Relaxed point defects in Sr7W4O19 (C2/m)

Each is one defect in a periodic cell, named by the atoms that it adds and removes. Nearby atoms may have rearranged, and its site needn't be the most stable one. Unless it was free, the lattice is the bulk crystal's, which may come from another functional.

Ir in place of one Sr atom (IrO57Sr20W12, charge +1), loosely relaxed in r2SCAN:
90
Lattice="-1.4903 0 10.3351 6.8641 -8.3953 0.0038 6.8641 8.3953 0.0038" pbc="T T T"
Sr 6.888 -2.702 0.016
O 6.874 0.006 0.012
Sr 6.85 2.773 0.004
O 6.837 5.648 0.016
O 7.242 -5.909 0.134
Sr 2.708 -2.875 0.902
Sr 9.57 0.028 0.911
Sr 2.829 2.903 0.983
O 9.379 -2.73 1.138
O 2.479 0.19 1.134
O 5.13 -4.235 1.17
O 9.387 2.795 1.158
O 4.942 -1.339 1.343
O 11.909 1.463 1.278
O 4.958 4.264 1.307
O 11.878 -1.387 1.377
O 5.017 1.444 1.408
W 6.062 0.023 1.848
W 6.124 -5.576 1.889
W 6.089 5.593 1.861
O 7.63 -4.358 2.187
O 7.464 -1.408 2.233
O 7.578 1.292 2.244
O 7.473 4.214 2.179
O 7.55 6.971 2.291
O 7.334 -7.088 2.57
W 8.86 -2.722 2.908
W 1.938 0.049 2.85
W 8.84 2.815 2.93
O 2.976 -4.158 3.505
Sr 5.202 -2.733 3.511
Sr 5.25 2.823 3.519
O 3.072 4.319 3.544
O 5.626 -5.393 3.634
O 9.89 -1.37 3.558
O 2.976 -1.261 3.619
Sr 12.139 0 3.556
O 2.939 1.408 3.58
O 9.936 1.513 3.617
O 5.684 0.008 3.673
O 5.702 5.594 3.677
O 7.628 -2.836 4.41
O 7.613 2.803 4.425
Sr 8.12 -5.418 4.629
Sr 8.097 0.047 4.676
O 0.662 -0.129 4.752
Sr 8.078 5.705 4.775
Sr 4.123 -5.541 5.63
Sr 4.068 0.076 5.605
Sr 4.161 5.527 5.665
O 4.667 -2.931 5.939
O 4.563 2.766 5.919
O 11.885 0.277 6.117
Ir 0.225 0.799 6.414
O 9.39 -1.268 6.566
O 6.535 -0.055 6.637
O 6.478 -5.655 6.656
O 9.27 1.33 6.688
O 2.198 1.489 6.667
O 6.503 5.34 6.685
O 9.185 -4.21 6.816
O 2.437 -1.449 6.795
Sr 7.016 2.796 6.831
O 9.242 4.206 6.817
Sr 7.033 -2.791 6.85
W 3.425 -2.813 7.435
W 10.365 0.05 7.412
W 3.36 2.812 7.449
O 4.624 1.228 8.028
O 4.758 -1.441 8.149
O 4.716 6.872 8.074
O 4.802 -4.263 8.227
O 4.594 4.158 8.216
O 4.5 -6.811 8.323
W 6.113 -0.018 8.438
O 0.219 1.189 8.47
W 6.149 5.61 8.463
W 6.072 -5.621 8.6
O 7.295 -4.329 9.044
O 7.246 -1.38 8.973
O 7.205 1.368 8.957
O 0.411 -1.53 9.065
O 9.696 -0.116 9.111
Sr 2.454 -0.027 9.139
O 7.147 4.163 9.054
O 2.86 -2.873 9.188
O 2.76 2.577 9.172
Sr 9.523 -2.741 9.417
Sr 9.401 2.829 9.409
Sr 12.176 -0.057 10.295

Ir in place of one Sr atom (IrO57Sr20W12, charge +3, atomic moments summing to 1.8 μB), loosely relaxed in r2SCAN:
90
Lattice="-1.4903 0 10.3351 6.8641 -8.3953 0.0038 6.8641 8.3953 0.0038" pbc="T T T"
Sr 6.859 -2.678 0.024
O 6.899 5.665 0.018
Sr 6.844 8.326 0.008
O 7.29 -5.93 0.133
Sr 6.906 2.764 0.052
Sr 2.739 -2.889 0.926
Sr 9.54 0.038 0.955
Sr 2.864 2.901 1.022
O 9.356 -2.747 1.113
O 2.509 0.163 1.082
O 5.145 -4.233 1.201
O 9.38 2.806 1.154
O 11.902 -1.391 1.348
O 4.934 -1.326 1.339
O 11.94 1.466 1.256
O 4.977 4.275 1.27
O 5.036 1.456 1.407
W 6.128 -5.574 1.918
W 6.064 0.025 1.863
W 6.1 5.584 1.864
O 7.649 -4.403 2.192
O 7.45 -1.421 2.213
O 7.595 1.277 2.238
O 7.464 4.208 2.198
O 7.561 6.977 2.316
O 7.339 -7.138 2.576
W 1.977 0.047 2.788
W 8.863 -2.709 2.89
W 8.854 2.81 2.936
O 2.984 -4.156 3.499
Sr 5.201 -2.715 3.523
O 9.887 -1.347 3.517
Sr 12.125 -0.016 3.515
O 2.948 1.421 3.521
Sr 5.266 2.818 3.525
O 3.093 4.34 3.518
O 2.971 -1.249 3.627
O 9.958 1.512 3.608
O 5.638 -5.431 3.656
O 5.687 0.011 3.676
O 5.696 5.624 3.669
O 7.647 -2.836 4.395
O 7.633 2.788 4.425
Sr 8.17 -5.395 4.593
Sr 8.118 0.054 4.698
O 0.692 -0.091 4.844
Sr 8.08 5.678 4.775
Sr 4.095 -5.518 5.618
Sr 4.062 0.093 5.604
Sr 4.136 5.503 5.639
O 4.516 2.739 5.913
O 4.67 -2.97 5.955
O 12.094 0.273 6.158
Ir 0.236 0.802 6.427
O 6.462 -5.725 6.646
O 9.438 -1.273 6.582
O 6.521 -0.036 6.638
O 2.093 1.409 6.602
O 9.335 1.31 6.688
O 6.441 5.354 6.696
O 9.146 -4.291 6.784
Sr 7.049 -2.759 6.829
O 2.42 -1.456 6.781
Sr 7.024 2.8 6.821
O 9.22 4.211 6.808
W 3.408 -2.804 7.419
W 10.336 0.032 7.54
W 3.405 2.844 7.505
O 4.538 1.199 8.003
O 4.757 -1.468 8.135
O 4.703 6.918 8.14
O 4.768 -4.349 8.22
O 4.541 4.134 8.244
O 4.514 -6.897 8.368
W 6.099 -0.025 8.438
O 0.185 1.155 8.405
W 6.188 5.647 8.49
W 6.051 -5.6 8.65
O 7.152 1.394 8.936
O 7.287 -4.323 8.985
O 0.474 -1.507 9.004
O 7.23 -1.372 8.963
O 7.143 4.175 9.036
O 9.549 -0.106 9.138
O 2.651 2.519 9.14
O 2.881 -2.9 9.187
Sr 2.561 -0.058 9.234
Sr 9.387 2.838 9.425
Sr 9.484 -2.73 9.48
O 5.353 0.012 10.324

Ir in place of one Sr atom (IrO57Sr20W12, charge -1), loosely relaxed in r2SCAN:
90
Lattice="-1.4903 0 10.3351 6.8641 -8.3953 0.0038 6.8641 8.3953 0.0038" pbc="T T T"
Sr 6.831 -2.815 0.019
O 6.908 5.52 0.045
Sr 6.85 8.37 0.034
O 6.969 -5.597 0.083
Sr 2.671 -2.809 0.945
Sr 9.656 -0.055 0.984
Sr 2.705 2.798 0.951
O 2.352 0.057 1.136
O 9.384 -2.932 1.154
O 9.371 2.978 1.164
O 5.003 -4.199 1.316
O 11.826 -1.471 1.294
O 4.998 1.358 1.346
O 11.801 1.467 1.289
O 4.987 -1.385 1.378
O 4.984 4.174 1.368
W 6.069 -5.593 1.886
W 6.132 -0.013 1.858
W 6.066 5.573 1.891
O 7.588 1.321 2.028
O 7.574 -1.352 2.053
O 7.444 6.944 2.224
O 7.359 -7.018 2.312
O 7.509 -4.278 2.315
O 7.477 4.245 2.342
W 8.839 -2.803 2.91
W 1.95 0.002 2.948
W 8.825 2.792 2.912
O 2.973 -1.424 3.392
O 2.933 1.441 3.425
O 9.888 -1.417 3.491
Sr 12.129 -0.012 3.497
O 9.89 1.413 3.489
Sr 5.147 -2.707 3.579
O 5.803 0.002 3.636
Sr 5.147 2.664 3.577
O 3.005 4.274 3.634
O 5.623 -5.586 3.683
O 2.979 -4.282 3.66
O 5.641 5.652 3.692
O 7.592 -2.655 4.392
O 0.75 -0.086 4.448
O 7.584 2.607 4.394
Sr 8.081 5.646 4.649
Sr 8.053 -5.561 4.666
Sr 8.141 -0.004 4.69
Sr 4.124 -5.64 5.632
Sr 4.127 5.563 5.675
O 4.72 -3.164 5.926
O 11.534 0.08 5.936
O 4.68 3.105 5.899
O 2.249 1.519 6.46
O 2.555 -1.402 6.552
O 6.485 -5.603 6.68
O 9.173 -4.267 6.745
O 9.15 4.31 6.732
O 6.57 5.657 6.666
Sr 7.06 -2.784 6.818
O 9.274 -1.347 6.759
O 6.861 0.066 6.788
O 9.276 1.394 6.835
Sr 7.025 2.734 6.806
Sr 0.208 -0.04 6.863
Ir 3.686 0.217 7.087
W 3.475 -2.875 7.349
W 3.443 2.74 7.325
W 10.305 -0.005 7.454
O 4.882 -1.322 7.804
O 5.01 1.536 7.972
O 4.645 4.382 8.13
O 4.79 7.034 8.147
O 4.704 -6.914 8.225
O 4.64 -4.257 8.238
W 6.15 -5.617 8.49
W 6.299 -0.011 8.52
W 6.141 5.568 8.467
O 7.248 4.176 8.927
O 7.221 -4.203 8.971
O 0.414 1.426 8.974
O 2.929 -2.621 9.101
O 0.382 -1.461 9.056
O 7.288 -1.425 9.09
O 2.921 2.755 9.113
O 9.722 -0.036 9.198
O 7.328 1.331 9.207
Sr 9.525 -2.889 9.404
Sr 9.501 2.75 9.46
Sr 2.519 -0.045 9.719
O 5.193 -0.053 10.158
Sr 5.33 2.79 10.333

Ir in place of one Sr atom (IrO57Sr20W12, atomic moments summing to 1 μB), loosely relaxed in r2SCAN:
90
Lattice="-1.4903 0 10.3351 6.8641 -8.3953 0.0038 6.8641 8.3953 0.0038" pbc="T T T"
Sr 6.944 -2.778 0.06
O 6.926 0.001 0.066
Sr 6.944 2.779 0.06
Sr 2.695 -2.836 0.923
Sr 2.694 2.836 0.921
O 2.473 0.002 1.037
Sr 9.626 -0.001 0.958
O 5.058 -4.268 1.203
O 9.401 -2.812 1.186
O 9.401 2.814 1.187
O 5.058 4.272 1.202
O 5.097 -1.385 1.447
O 11.885 -1.391 1.361
O 5.099 1.389 1.448
O 11.881 1.395 1.359
W 6.132 -5.631 1.851
W 6.132 5.632 1.852
W 6.193 0.001 1.992
O 7.581 -6.885 2.202
O 7.502 -4.204 2.194
O 7.498 4.2 2.195
O 7.588 6.879 2.204
O 7.613 -1.317 2.28
O 7.618 1.312 2.282
W 2.049 0.001 2.874
W 8.854 -2.828 2.958
W 8.853 2.829 2.958
Sr 5.229 -2.864 3.519
O 3.09 -1.355 3.51
O 3.088 1.359 3.507
Sr 5.228 2.867 3.519
O 5.684 -5.594 3.649
O 3.007 -4.187 3.596
O 9.923 -1.484 3.618
Sr 12.128 0.002 3.586
O 9.924 1.488 3.621
O 3.01 4.191 3.598
O 5.684 5.597 3.65
O 5.766 0.001 3.78
O 0.814 0.001 4.28
O 7.615 -2.812 4.435
O 7.614 2.812 4.436
Sr 8.16 0.002 4.718
Sr 8.06 -5.72 4.754
Sr 8.06 5.723 4.755
Sr 4.058 -5.632 5.646
Sr 4.059 5.637 5.646
Sr 4.182 0.002 5.682
O 4.586 -2.728 5.95
O 11.353 -0.002 5.916
O 4.587 2.727 5.95
O 6.369 -5.228 6.604
O 6.368 5.23 6.606
O 2.332 -1.418 6.658
O 6.548 0 6.697
O 2.331 1.421 6.661
O 9.217 -4.246 6.825
Sr 7.01 -2.771 6.849
O 9.107 -1.332 6.755
O 9.108 1.334 6.757
Sr 7.01 2.774 6.85
O 9.214 4.25 6.823
W 10.201 0.001 7.389
W 3.412 -2.809 7.486
Ir 1.224 0.001 7.483
W 3.414 2.811 7.487
O 4.524 -6.766 8.038
O 4.523 6.764 8.039
O 4.721 -1.333 8.166
O 4.721 1.333 8.167
O 4.612 -4.128 8.294
O 4.615 4.127 8.295
W 6.043 -5.565 8.386
W 6.045 5.567 8.388
O 0.246 -1.341 8.514
W 6.162 0.001 8.505
O 0.246 1.344 8.514
O 7.198 -4.251 9.027
O 7.263 -1.376 9.035
O 7.263 1.377 9.036
O 7.199 4.253 9.027
O 2.695 -2.579 9.163
O 9.772 -0.001 9.212
O 2.696 2.58 9.163
Sr 9.471 -2.759 9.44
Sr 9.471 2.758 9.441
Sr 2.97 0.001 9.721
O 5.479 -5.745 10.299
Sr 12.206 0.001 10.272
O 5.48 5.747 10.3

Ir in place of one Sr atom (IrO57Sr20W12, charge +2, atomic moments summing to 0.9 μB), loosely relaxed in r2SCAN:
90
Lattice="-1.4903 0 10.3351 6.8641 -8.3953 0.0038 6.8641 8.3953 0.0038" pbc="T T T"
Sr 6.873 -2.673 0.022
O 6.874 0.004 0.011
Sr 6.866 2.769 0.01
O 6.858 5.662 0.023
O 7.289 -5.946 0.144
Sr 2.723 -2.89 0.892
Sr 9.55 0.026 0.912
Sr 2.853 2.918 0.997
O 9.365 -2.735 1.13
O 2.518 0.183 1.073
O 5.15 -4.238 1.184
O 9.386 2.801 1.152
O 4.936 -1.329 1.342
O 11.933 1.461 1.272
O 4.963 4.271 1.3
O 11.887 -1.384 1.372
O 5.033 1.455 1.406
W 6.135 -5.576 1.906
W 6.063 0.027 1.852
W 6.092 5.588 1.857
O 7.65 -4.395 2.191
O 7.45 -1.42 2.236
O 7.592 1.286 2.247
O 7.474 4.22 2.187
O 7.563 6.991 2.309
O 7.338 -7.137 2.598
W 1.974 0.05 2.77
W 8.862 -2.716 2.906
W 8.849 2.811 2.926
O 2.987 -4.158 3.492
Sr 5.201 -2.722 3.514
O 9.885 -1.356 3.541
Sr 12.109 -0.004 3.532
O 2.938 1.416 3.538
Sr 5.261 2.821 3.521
O 3.086 4.333 3.538
O 5.637 -5.421 3.644
O 2.969 -1.246 3.618
O 9.948 1.514 3.614
O 5.682 0.02 3.673
O 5.711 5.622 3.675
O 7.634 -2.846 4.404
O 7.628 2.812 4.425
Sr 8.153 -5.411 4.629
Sr 8.1 0.058 4.68
Sr 8.089 5.672 4.761
O 0.67 -0.11 4.889
Sr 4.108 -5.532 5.624
Sr 4.057 0.089 5.602
Sr 4.156 5.514 5.657
O 4.663 -2.94 5.944
O 4.536 2.756 5.914
O 11.928 0.325 6.139
Ir 0.189 0.79 6.434
O 9.417 -1.253 6.549
O 6.529 -0.045 6.634
O 6.464 -5.689 6.666
O 9.279 1.335 6.702
O 2.169 1.472 6.654
O 6.488 5.346 6.682
O 9.168 -4.217 6.814
Sr 7.035 -2.777 6.839
O 2.422 -1.453 6.787
Sr 7.008 2.797 6.829
O 9.237 4.207 6.818
W 3.415 -2.803 7.425
W 10.351 0.054 7.451
W 3.357 2.822 7.461
O 4.607 1.229 8.032
O 4.747 -1.439 8.141
O 4.711 6.888 8.089
O 4.805 -4.28 8.231
O 4.572 4.151 8.219
O 4.489 -6.827 8.365
W 6.107 -0.014 8.433
O 0.189 1.17 8.415
W 6.158 5.622 8.462
W 6.048 -5.6 8.636
O 7.297 -4.336 9.035
O 0.429 -1.526 9.038
O 7.233 -1.382 8.962
O 7.194 1.373 8.954
O 7.136 4.167 9.048
O 9.645 -0.126 9.114
Sr 2.491 -0.034 9.148
O 2.874 -2.885 9.188
O 2.717 2.561 9.16
Sr 9.509 -2.741 9.432
Sr 9.381 2.831 9.409
Sr 12.166 -0.07 10.3

Ir in place of one Sr atom (IrO57Sr20W12, charge +3, atomic moments summing to 1.8 μB), loosely relaxed in HSE06:
90
Lattice="-1.4903 0 10.3351 6.8641 -8.3953 0.0038 6.8641 8.3953 0.0038" pbc="T T T"
Sr 6.859 -2.674 0.023
O 6.901 5.665 0.02
Sr 6.844 8.331 0.009
O 7.283 -5.922 0.122
Sr 6.907 2.765 0.055
Sr 2.736 -2.889 0.924
Sr 9.53 0.041 0.947
Sr 2.866 2.904 1.013
O 9.345 -2.749 1.117
O 2.508 0.157 1.088
O 5.155 -4.235 1.207
O 9.371 2.806 1.159
O 4.945 -1.32 1.348
O 11.955 1.472 1.257
O 4.986 4.28 1.277
O 11.915 -1.395 1.355
O 5.049 1.45 1.41
W 6.131 -5.57 1.922
W 6.071 0.025 1.869
W 6.105 5.584 1.869
O 7.656 -4.417 2.188
O 7.453 -1.42 2.214
O 7.596 1.274 2.239
O 7.472 4.221 2.197
O 7.559 6.984 2.316
O 7.341 -7.138 2.565
W 1.971 0.051 2.784
W 8.862 -2.708 2.89
W 8.851 2.811 2.937
O 2.974 -4.16 3.499
Sr 5.195 -2.711 3.531
O 9.881 -1.351 3.511
Sr 12.129 -0.012 3.516
O 2.938 1.419 3.516
Sr 5.261 2.813 3.529
O 3.084 4.344 3.517
O 2.953 -1.244 3.63
O 9.948 1.518 3.605
O 5.643 -5.435 3.651
O 5.694 0.011 3.675
O 5.704 5.621 3.666
O 7.642 -2.842 4.378
O 7.627 2.794 4.412
Sr 8.174 -5.399 4.589
Sr 8.123 0.056 4.699
Sr 8.074 5.69 4.78
O 0.686 -0.061 4.851
Sr 4.098 -5.513 5.617
Sr 4.048 0.097 5.605
Sr 4.137 5.493 5.639
O 4.51 2.727 5.927
O 4.673 -2.962 5.968
O 12.111 0.268 6.17
Ir 0.223 0.813 6.428
O 6.46 -5.739 6.638
O 9.464 -1.275 6.58
O 6.514 -0.03 6.641
O 2.069 1.406 6.604
O 9.357 1.299 6.682
O 6.428 5.355 6.707
O 9.153 -4.304 6.786
Sr 7.054 -2.756 6.822
O 2.423 -1.464 6.785
Sr 7.029 2.806 6.819
O 9.236 4.21 6.812
W 3.41 -2.803 7.42
W 10.344 0.029 7.542
W 3.406 2.841 7.511
O 4.529 1.193 8.006
O 4.753 -1.462 8.134
O 4.701 6.91 8.149
O 4.772 -4.357 8.214
O 4.539 4.125 8.247
O 4.512 -6.897 8.365
W 6.092 -0.023 8.432
O 0.175 1.159 8.394
W 6.186 5.646 8.494
W 6.049 -5.6 8.646
O 7.138 1.393 8.927
O 7.285 -4.334 8.968
O 0.469 -1.513 8.996
O 7.217 -1.367 8.952
O 7.133 4.176 9.036
O 9.557 -0.109 9.132
O 2.66 2.516 9.139
O 2.893 -2.9 9.183
Sr 2.567 -0.056 9.243
Sr 9.39 2.841 9.431
Sr 9.489 -2.726 9.491
O 5.354 0.01 10.325

Ir in place of one Sr atom (IrO57Sr20W12, charge +2, atomic moments summing to 0.9 μB), loosely relaxed in HSE06:
90
Lattice="-1.4903 0 10.3351 6.8641 -8.3953 0.0038 6.8641 8.3953 0.0038" pbc="T T T"
Sr 6.873 -2.671 0.019
O 6.875 0.001 0.012
Sr 6.867 2.768 0.011
O 6.861 5.661 0.028
O 7.278 -5.934 0.134
Sr 2.714 -2.893 0.887
Sr 9.542 0.026 0.904
Sr 2.853 2.922 0.988
O 9.352 -2.738 1.134
O 2.515 0.18 1.075
O 5.159 -4.239 1.191
O 9.376 2.8 1.157
O 4.945 -1.322 1.35
O 11.947 1.468 1.271
O 4.969 4.276 1.308
O 11.901 -1.387 1.38
O 5.045 1.451 1.409
W 6.136 -5.572 1.909
W 6.069 0.026 1.856
W 6.095 5.588 1.862
O 7.657 -4.411 2.189
O 7.449 -1.423 2.236
O 7.595 1.28 2.247
O 7.476 4.228 2.187
O 7.563 6.996 2.31
O 7.339 -7.14 2.587
W 1.97 0.054 2.764
W 8.858 -2.716 2.906
W 8.845 2.813 2.927
O 2.975 -4.161 3.493
Sr 5.194 -2.717 3.522
O 9.876 -1.36 3.535
Sr 12.108 0.001 3.536
O 2.928 1.415 3.531
Sr 5.256 2.817 3.525
O 3.077 4.337 3.539
O 5.644 -5.426 3.641
O 2.949 -1.238 3.624
O 9.937 1.52 3.612
O 5.69 0.017 3.671
O 5.72 5.624 3.672
O 7.629 -2.854 4.389
O 7.621 2.812 4.411
Sr 8.158 -5.415 4.623
Sr 8.102 0.058 4.679
Sr 8.084 5.684 4.767
O 0.661 -0.071 4.899
Sr 4.11 -5.529 5.621
Sr 4.047 0.094 5.601
Sr 4.158 5.508 5.658
O 4.536 2.751 5.929
O 4.668 -2.937 5.96
O 11.937 0.314 6.157
Ir 0.181 0.808 6.439
O 9.437 -1.254 6.551
O 6.523 -0.04 6.636
O 6.46 -5.696 6.66
O 9.301 1.327 6.699
O 2.164 1.476 6.656
O 6.479 5.346 6.691
O 9.174 -4.227 6.817
Sr 7.037 -2.774 6.832
O 2.428 -1.458 6.79
Sr 7.013 2.803 6.824
O 9.253 4.206 6.824
W 3.416 -2.801 7.426
W 10.36 0.051 7.449
W 3.358 2.819 7.462
O 4.602 1.222 8.036
O 4.746 -1.436 8.141
O 4.706 6.873 8.098
O 4.802 -4.29 8.229
O 4.571 4.142 8.218
O 4.495 -6.83 8.36
W 6.103 -0.013 8.427
O 0.187 1.177 8.412
W 6.153 5.617 8.465
W 6.045 -5.6 8.634
O 7.184 1.37 8.943
O 7.29 -4.343 9.018
O 0.421 -1.534 9.028
O 7.223 -1.378 8.95
O 7.127 4.165 9.046
O 9.658 -0.126 9.105
O 2.883 -2.884 9.184
Sr 2.498 -0.034 9.157
O 2.729 2.564 9.158
Sr 9.515 -2.737 9.439
Sr 9.386 2.831 9.414
Sr 12.169 -0.066 10.298

Ir in place of one Sr atom (IrO57Sr20W12, charge +1), loosely relaxed in HSE06:
90
Lattice="-1.4903 0 10.3351 6.8641 -8.3953 0.0038 6.8641 8.3953 0.0038" pbc="T T T"
Sr 6.889 -2.7 0.012
O 6.876 0.003 0.013
Sr 6.852 2.773 0.006
O 6.834 5.644 0.021
O 7.23 -5.893 0.119
Sr 2.699 -2.873 0.899
Sr 9.566 0.029 0.903
Sr 2.826 2.902 0.976
O 9.363 -2.733 1.139
O 2.468 0.186 1.145
O 5.139 -4.233 1.177
O 9.376 2.796 1.163
O 4.949 -1.329 1.349
O 11.92 1.473 1.277
O 4.96 4.269 1.316
O 11.891 -1.388 1.388
O 5.031 1.44 1.411
W 6.125 -5.57 1.891
W 6.069 0.023 1.852
W 6.089 5.59 1.865
O 7.636 -4.372 2.184
O 7.459 -1.413 2.234
O 7.584 1.283 2.244
O 7.472 4.219 2.179
O 7.549 6.97 2.295
O 7.335 -7.085 2.553
W 8.855 -2.723 2.907
W 1.93 0.054 2.856
W 8.836 2.817 2.93
O 2.961 -4.158 3.503
Sr 5.195 -2.73 3.516
O 9.879 -1.374 3.55
Sr 5.246 2.822 3.523
O 3.061 4.324 3.544
O 5.632 -5.4 3.63
O 2.96 -1.254 3.626
Sr 12.142 0.006 3.565
O 2.927 1.407 3.579
O 9.925 1.521 3.615
O 5.691 0.009 3.67
O 5.709 5.595 3.676
O 7.622 -2.843 4.394
O 7.606 2.803 4.41
Sr 8.122 -5.421 4.623
O 0.656 -0.095 4.745
Sr 8.1 0.048 4.675
Sr 8.068 5.723 4.782
Sr 4.126 -5.539 5.628
Sr 4.061 0.079 5.607
Sr 4.165 5.52 5.665
O 4.567 2.763 5.934
O 4.671 -2.925 5.952
O 11.896 0.269 6.14
Ir 0.225 0.81 6.423
O 6.473 -5.671 6.646
O 9.412 -1.269 6.564
O 6.529 -0.047 6.639
O 9.292 1.322 6.682
O 2.201 1.49 6.667
O 6.496 5.344 6.696
O 9.192 -4.221 6.818
Sr 7.035 -2.79 6.842
O 2.443 -1.454 6.8
Sr 7.023 2.802 6.826
O 9.258 4.206 6.823
W 3.428 -2.811 7.434
W 10.373 0.047 7.409
W 3.365 2.809 7.45
O 4.619 1.221 8.036
O 4.76 -1.438 8.146
O 4.711 6.854 8.082
O 4.804 -4.272 8.22
O 4.595 4.148 8.216
O 4.502 -6.812 8.321
W 6.111 -0.017 8.432
O 0.213 1.191 8.473
W 6.146 5.604 8.468
W 6.067 -5.624 8.591
O 7.196 1.366 8.947
O 7.286 -4.34 9.024
O 7.239 -1.375 8.96
O 0.404 -1.539 9.06
O 9.71 -0.117 9.101
O 7.139 4.162 9.054
O 2.874 -2.87 9.185
Sr 2.459 -0.029 9.151
O 2.767 2.58 9.166
Sr 9.531 -2.739 9.427
Sr 9.407 2.83 9.415
Sr 12.181 -0.053 10.295

Ir in place of one Sr atom (IrO57Sr20W12, atomic moments summing to 1 μB), loosely relaxed in HSE06:
90
Lattice="-1.4903 0 10.3351 6.8641 -8.3953 0.0038 6.8641 8.3953 0.0038" pbc="T T T"
Sr 6.941 -2.785 0.055
O 6.924 0 0.06
Sr 6.941 2.786 0.055
Sr 2.685 -2.829 0.911
Sr 9.619 -0.001 0.95
Sr 2.684 2.829 0.91
O 2.473 0.002 1.052
O 5.066 -4.275 1.209
O 9.39 -2.813 1.187
O 9.389 2.816 1.187
O 5.065 4.279 1.208
O 5.109 -1.382 1.445
O 11.895 -1.394 1.367
O 5.112 1.385 1.445
O 11.891 1.399 1.365
W 6.136 -5.632 1.852
W 6.136 5.633 1.853
W 6.198 0 1.99
O 7.583 -6.883 2.198
O 7.507 -4.212 2.19
O 7.502 4.208 2.191
O 7.589 6.877 2.199
O 7.613 -1.315 2.277
O 7.618 1.31 2.278
W 2.047 0.001 2.877
W 8.849 -2.831 2.954
W 8.849 2.832 2.954
Sr 5.222 -2.865 3.518
O 3.079 -1.353 3.508
O 3.076 1.358 3.507
Sr 5.221 2.867 3.518
O 5.694 -5.592 3.644
O 2.997 -4.189 3.593
O 9.91 -1.491 3.62
Sr 12.123 0.002 3.59
O 9.912 1.495 3.623
O 2.999 4.193 3.595
O 5.694 5.595 3.644
O 5.765 0.001 3.769
O 0.803 0 4.265
O 7.608 -2.82 4.419
O 7.608 2.819 4.419
Sr 8.151 0.002 4.71
Sr 8.06 -5.729 4.756
Sr 8.06 5.732 4.756
Sr 4.06 -5.628 5.646
Sr 4.06 5.632 5.646
Sr 4.181 0.002 5.685
O 11.362 -0.001 5.934
O 4.59 -2.73 5.966
O 4.589 2.729 5.966
O 6.367 -5.249 6.614
O 6.367 5.251 6.615
O 2.333 -1.419 6.666
O 9.112 -1.33 6.747
O 6.54 0.001 6.701
O 9.113 1.333 6.747
O 2.332 1.421 6.67
O 9.23 -4.258 6.832
Sr 7.01 -2.783 6.843
Sr 7.009 2.786 6.843
O 9.228 4.262 6.829
W 10.193 0.001 7.38
W 3.418 -2.805 7.492
Ir 1.234 0 7.509
W 3.419 2.808 7.493
O 4.523 -6.757 8.034
O 4.523 6.755 8.035
O 4.716 -1.326 8.165
O 4.716 1.326 8.166
O 4.616 -4.13 8.29
O 4.619 4.129 8.291
W 6.044 -5.578 8.387
W 6.045 5.58 8.388
O 0.248 -1.339 8.549
W 6.156 0.001 8.501
O 0.246 1.341 8.549
O 7.188 -4.266 9.015
O 7.252 -1.375 9.023
O 7.253 1.375 9.023
O 7.188 4.268 9.016
O 2.715 -2.583 9.164
O 9.785 -0.001 9.197
O 2.715 2.584 9.165
Sr 9.481 -2.759 9.447
Sr 9.481 2.76 9.448
Sr 2.974 0 9.729
O 5.475 -5.741 10.298
Sr 12.221 0.002 10.275
O 5.477 5.742 10.297

Ir in place of one Sr atom (IrO57Sr20W12, charge -1), loosely relaxed in HSE06:
90
Lattice="-1.4903 0 10.3351 6.8641 -8.3953 0.0038 6.8641 8.3953 0.0038" pbc="T T T"
Sr 6.924 -2.789 0.037
Sr 6.924 2.789 0.037
O 6.915 0.001 0.059
Sr 2.686 -2.84 0.897
Sr 9.613 -0.001 0.931
Sr 2.685 2.84 0.895
O 2.464 0.001 1.044
O 5.053 -4.275 1.228
O 9.393 -2.812 1.194
O 9.393 2.813 1.194
O 5.052 4.279 1.228
O 5.102 -1.384 1.45
O 11.891 -1.39 1.373
O 11.888 1.394 1.371
O 5.105 1.387 1.451
W 6.136 -5.635 1.845
W 6.136 5.636 1.847
W 6.193 0 1.985
O 7.588 -6.88 2.202
O 7.5 -4.204 2.193
O 7.496 4.2 2.193
O 7.594 6.876 2.205
O 7.611 -1.314 2.272
O 7.616 1.308 2.273
W 2.043 0.001 2.873
W 8.843 -2.83 2.957
W 8.843 2.831 2.957
Sr 5.219 -2.869 3.523
O 3.078 -1.351 3.511
O 3.075 1.355 3.509
Sr 5.219 2.872 3.523
O 5.698 -5.602 3.645
O 2.986 -4.188 3.602
O 9.906 -1.491 3.624
Sr 12.115 0.002 3.589
O 9.908 1.496 3.627
O 2.989 4.193 3.604
O 5.699 5.604 3.646
O 5.765 0.001 3.768
O 0.798 0.001 4.258
O 7.601 -2.805 4.42
O 7.6 2.805 4.42
Sr 8.155 0.002 4.72
Sr 8.048 -5.743 4.782
Sr 8.048 5.746 4.784
Sr 4.067 -5.625 5.66
Sr 4.166 0.002 5.693
Sr 4.068 5.63 5.66
O 11.351 -0.001 5.921
O 4.611 -2.757 5.961
O 4.612 2.758 5.961
O 6.364 -5.23 6.605
O 6.363 5.231 6.606
O 2.368 -1.447 6.67
O 6.545 0 6.696
O 2.367 1.452 6.67
O 9.23 -4.233 6.825
Sr 7.008 -2.787 6.85
O 9.116 -1.329 6.755
O 9.116 1.332 6.755
O 9.227 4.237 6.822
Sr 7.007 2.789 6.85
W 10.206 0.001 7.391
W 3.405 -2.8 7.472
Ir 1.237 0.001 7.519
W 3.406 2.803 7.471
O 4.533 -6.786 8.05
O 4.532 6.784 8.051
O 4.733 -1.332 8.159
O 4.733 1.332 8.158
O 4.615 -4.145 8.287
O 4.617 4.143 8.288
W 6.053 -5.568 8.39
W 6.053 5.57 8.391
O 0.263 -1.394 8.489
W 6.152 0.001 8.495
O 0.263 1.395 8.491
O 7.19 -4.247 9.044
O 7.256 -1.368 9.031
O 7.256 1.37 9.031
O 7.19 4.249 9.045
O 2.74 -2.602 9.171
O 9.77 0 9.206
O 2.74 2.602 9.171
Sr 9.484 -2.775 9.426
Sr 9.484 2.774 9.427
Sr 2.957 0.001 9.708
Sr 12.216 0.001 10.246
O 5.465 -5.741 10.316
O 5.466 5.742 10.317
